Relaxed structures from a DFT study of interstitial H in amorphous In-Ga-Zn oxide (In:Ga:Zn = 3:1:1)

They can include metastable forms and reference structures, such as a clean host or a free molecule. Learned potentials proposed many of the starting structures, and made any amorphous part.

A periodic cell (Ga14HIn42O98Zn14, charge -1), relaxed in r2SCAN:
169
Lattice="13.0071 0 0 0 13.0071 0 0 0 13.0071" pbc="T T T"
O 11.826 0.73 0.026
O 3.172 5.832 0.009
O 2.335 8.553 0.031
O 6.323 10.531 0.147
O 3.694 11.489 0.204
O 8.157 8.36 0.257
O 10.343 5.704 0.508
Ga 5.011 6.02 0.525
Ga 11.615 7.076 0.642
Zn 8.341 10.366 0.626
Zn 11.508 10.399 0.574
O 6.931 5.49 0.743
Ga 1.84 6.896 0.693
O 8.895 0.635 0.778
Ga 8.029 2.2 0.861
In 3.255 3.421 0.904
O 1.195 3.778 0.937
In 12.603 2.4 0.991
Ga 3.278 0.275 1.232
In 2.019 10.307 1.159
O 5.423 7.715 1.25
O 1.567 12.53 1.338
O 6.264 2.249 1.487
O 11.733 8.737 1.472
Ga 5.092 10.961 1.481
In 7.491 7.276 1.949
O 4.497 4.776 1.968
O 11.589 11.775 2.077
Zn 10.015 0.002 2.179
O 8.618 3.361 2.247
O 8.944 11.192 2.295
O 4.702 12.666 2.299
O 11.802 3.71 2.374
In 6.556 4.207 2.361
In 10.113 4.96 2.439
O 3.371 1.931 2.548
O 1.881 6.749 2.506
O 12.009 6.527 2.643
O 3.752 10.161 2.579
H 6.296 10.791 2.614
In 0.448 5.07 2.914
O 0.851 9.814 2.885
O 0.27 1.54 3.036
O 9.068 6.603 3.091
Ga 12.445 8.331 3.152
In 0.345 12.195 3.158
In 5.466 1.402 3.263
In 3.587 5.886 3.489
O 6.286 6.093 3.462
O 7.562 8.878 3.53
Zn 10.519 10.867 3.513
O 10.308 1.12 3.761
Ga 2.002 1.663 3.788
O 2.143 4.289 3.8
In 7.533 11.3 3.865
O 7.255 0.469 4.048
O 2.146 12.82 4
Zn 2.163 8.943 4.146
In 8.607 2.354 4.249
In 11.82 2.632 4.234
In 5.638 8.586 4.223
O 11.05 9.16 4.18
O 6.532 3.192 4.251
In 3.841 11.637 4.292
O 9.98 4.028 4.48
O 3.753 7.804 4.459
In 9.295 8.065 4.547
O 12.167 11.726 4.837
O 0.375 8.084 4.898
O 12.609 4.563 4.998
O 5.66 10.568 5.05
O 4.732 0.553 5.13
O 9.231 11.505 5.084
In 6.332 5.159 5.32
O 4.239 5.236 5.38
O 2.574 10.396 5.367
Zn 10.744 12.982 5.449
O 1.928 2.126 5.565
Ga 10.933 5.106 5.677
O 10.479 6.868 5.8
In 12.501 9.919 5.753
In 2.118 4.303 5.906
O 6.167 7.35 5.942
O 11.822 1.691 6.093
In 6.806 0.708 6.154
O 8.668 1.67 6.244
O 8.643 8.951 6.436
O 2.006 6.321 6.585
In 3.977 7.025 6.591
In 3.589 1.308 6.747
Ga 0.583 7.401 6.762
O 7.086 4.358 7.006
Zn 5.429 10.597 7.039
Zn 0.398 1.888 7.156
Ga 7.338 7.886 7.242
In 9.092 11.088 7.162
O 3.582 3.464 7.277
O 10.493 4.407 7.338
O 0.726 9.143 7.307
O 11.035 9.99 7.259
O 6.996 11.989 7.346
In 2.388 10.45 7.427
O 10.522 12.716 7.481
In 10.302 1.883 7.635
O 0.824 3.907 7.594
In 10.348 7.95 7.644
O 4.025 11.972 7.625
O 5.574 1.594 7.661
O 3.832 8.882 7.686
O 12.291 6.804 8.015
O 0.897 11.863 7.975
O 8.523 6.812 8.116
O 2.022 1.398 8.218
In 5.434 3.914 8.24
O 6.386 9.148 8.228
Zn 11.994 11.575 8.226
O 5.019 6.145 8.276
In 12.143 4.548 8.598
In 8.521 4.79 8.554
O 12.081 2.33 8.888
In 2.253 3.322 9.015
In 5.615 12.929 8.964
O 9.316 2.944 9.102
O 8.837 10.781 9.242
In 4.827 7.911 9.354
Ga 7.249 10.057 9.648
In 1.898 12.832 9.559
O 10.363 8.419 9.69
O 6.911 3.99 9.791
O 4.164 3.392 9.884
O 12.005 11.106 10.123
O 5.927 11.215 10.09
O 3.046 6.972 10.159
O 3.894 0.194 10.329
In 12.164 7.431 10.28
O 2.221 10.883 10.44
In 8.239 2.009 10.532
O 11.915 5.382 10.467
Zn 10.276 10.357 10.475
O 6.446 1.06 10.609
O 0.8 8.622 10.581
O 7.32 8.566 10.707
O 9.936 0.784 10.78
O 1.761 4.27 10.768
In 11.852 1.623 10.862
O 8.907 5.626 10.907
Ga 0.465 10.405 10.906
O 0.684 0.614 11.025
In 3.685 5.187 11.033
O 4.339 9.108 11.101
Ga 2.543 8.372 11.203
In 4.202 11.255 11.237
In 4.735 1.968 11.37
In 9.131 7.657 11.41
In 7.048 4.849 11.696
O 5.54 6.441 11.653
Zn 10.444 4.736 11.826
Zn 0.348 4.65 11.994
O 11.094 7.908 12.045
O 11.841 3.333 12.155
O 8.2 3.134 12.297
O 4.87 3.87 12.388
In 6.067 8.563 12.408
O 9.928 10.861 12.422
Zn 9.994 12.817 12.411
O 0.32 10.738 12.728
Zn 0.456 12.72 12.725
O 3.391 1.531 12.91
O 0.251 6.378 12.959

A periodic cell (Ga14HIn42O98Zn14, charge -1), relaxed in HSE06:
169
Lattice="13.0071 0 0 0 13.0071 0 0 0 13.0071" pbc="T T T"
O 11.857 0.768 0.039
O 3.187 5.868 0.016
O 2.319 8.562 0.043
O 6.32 10.499 0.163
O 3.705 11.491 0.193
O 8.164 8.341 0.266
O 10.382 5.688 0.529
Ga 5.023 6.003 0.528
Ga 11.631 7.074 0.647
Zn 8.342 10.354 0.625
Zn 11.516 10.407 0.569
O 6.931 5.462 0.747
Ga 1.846 6.899 0.713
O 8.905 0.649 0.777
Ga 8.015 2.197 0.864
In 3.265 3.393 0.925
O 1.221 3.76 0.932
In 12.613 2.433 1.001
Ga 3.289 0.256 1.228
O 5.448 7.694 1.241
In 2.017 10.318 1.153
O 1.575 12.524 1.338
O 6.264 2.235 1.516
O 11.732 8.741 1.459
Ga 5.089 10.951 1.478
O 4.489 4.774 1.981
In 7.494 7.258 1.951
O 11.579 11.78 2.082
Zn 10.004 0.008 2.188
O 8.613 3.353 2.247
O 8.929 11.198 2.302
O 4.706 12.659 2.305
O 11.812 3.724 2.392
In 6.548 4.191 2.364
In 10.101 4.946 2.438
O 1.88 6.753 2.518
O 3.366 1.918 2.567
O 12.028 6.547 2.644
O 3.732 10.181 2.562
H 6.291 10.761 2.629
O 0.847 9.821 2.87
In 0.429 5.096 2.969
O 0.261 1.544 3.055
O 9.095 6.612 3.067
Ga 12.444 8.346 3.139
In 0.333 12.188 3.15
In 5.462 1.391 3.278
In 3.572 5.887 3.482
O 6.339 6.046 3.463
O 7.559 8.847 3.535
Zn 10.503 10.855 3.506
O 10.298 1.128 3.77
Ga 1.993 1.633 3.797
O 2.12 4.328 3.83
In 7.527 11.313 3.864
O 2.124 12.798 4.001
O 7.237 0.459 4.071
Zn 2.172 8.953 4.132
In 11.806 2.632 4.239
O 11.032 9.147 4.166
In 8.597 2.352 4.254
O 6.53 3.173 4.251
In 5.657 8.599 4.257
In 3.844 11.645 4.273
O 3.782 7.803 4.433
O 9.959 4.023 4.479
In 9.285 8.05 4.545
O 12.164 11.707 4.828
O 0.368 8.101 4.888
O 12.567 4.558 5.007
O 5.674 10.577 5.044
O 4.713 0.547 5.131
O 9.217 11.491 5.088
In 6.314 5.142 5.309
O 4.234 5.245 5.365
O 2.633 10.385 5.356
Zn 10.746 12.972 5.444
O 1.953 2.136 5.563
Ga 10.9 5.103 5.679
In 12.46 9.898 5.736
O 10.445 6.862 5.806
In 2.142 4.31 5.919
O 6.165 7.344 5.943
O 11.819 1.698 6.098
In 6.812 0.71 6.168
O 8.67 1.659 6.233
O 8.63 8.935 6.444
O 2.003 6.334 6.56
In 3.973 7.03 6.566
In 3.603 1.338 6.744
Ga 0.589 7.42 6.753
O 7.053 4.362 6.996
Zn 5.45 10.632 7.033
Zn 0.405 1.914 7.151
O 11.023 9.969 7.249
In 9.095 11.076 7.158
O 3.596 3.481 7.287
Ga 7.323 7.879 7.256
O 0.724 9.169 7.268
O 10.485 4.436 7.358
In 2.391 10.458 7.396
O 7.005 11.999 7.351
O 10.53 12.698 7.474
In 10.302 1.847 7.636
O 0.842 3.917 7.604
In 10.328 7.936 7.647
O 4.034 11.946 7.647
O 5.564 1.575 7.651
O 3.784 8.854 7.678
O 12.294 6.824 7.994
O 0.919 11.862 7.978
O 8.509 6.796 8.115
O 2.039 1.409 8.216
O 6.36 9.136 8.242
Zn 12.015 11.546 8.219
In 5.428 3.967 8.261
O 4.999 6.168 8.256
In 8.51 4.769 8.507
In 12.153 4.565 8.577
O 12.052 2.361 8.891
O 9.222 2.889 9.024
In 2.273 3.326 9.015
In 5.601 12.934 8.97
O 8.823 10.765 9.226
In 4.764 7.921 9.327
Ga 7.232 10.058 9.65
In 1.906 12.838 9.55
O 10.365 8.406 9.686
O 6.914 4.063 9.784
O 4.177 3.404 9.889
O 12.012 11.066 10.108
O 5.926 11.231 10.104
O 3.049 6.952 10.189
O 3.892 0.196 10.331
In 12.166 7.445 10.268
O 11.955 5.401 10.437
In 8.241 2.003 10.534
Zn 10.267 10.363 10.462
O 2.218 10.908 10.451
O 6.435 1.091 10.583
O 0.811 8.618 10.585
O 7.35 8.596 10.736
O 9.958 0.829 10.797
O 1.784 4.255 10.763
In 11.872 1.653 10.867
O 8.934 5.639 10.944
Ga 0.476 10.402 10.905
O 0.668 0.604 10.997
In 3.686 5.176 11.065
O 4.334 9.099 11.093
Ga 2.543 8.349 11.229
In 4.19 11.248 11.226
In 4.73 1.972 11.37
In 9.139 7.664 11.419
In 7.086 4.875 11.693
O 5.555 6.418 11.666
Zn 10.508 4.789 11.82
Zn 0.39 4.655 12.002
O 11.1 7.873 12.036
O 11.871 3.35 12.148
O 8.133 3.107 12.287
O 4.818 3.853 12.411
In 6.075 8.545 12.406
O 9.931 10.876 12.416
Zn 10.01 12.838 12.415
O 0.324 10.752 12.72
Zn 0.463 12.733 12.719
O 3.417 1.515 12.923
O 0.268 6.377 12.971
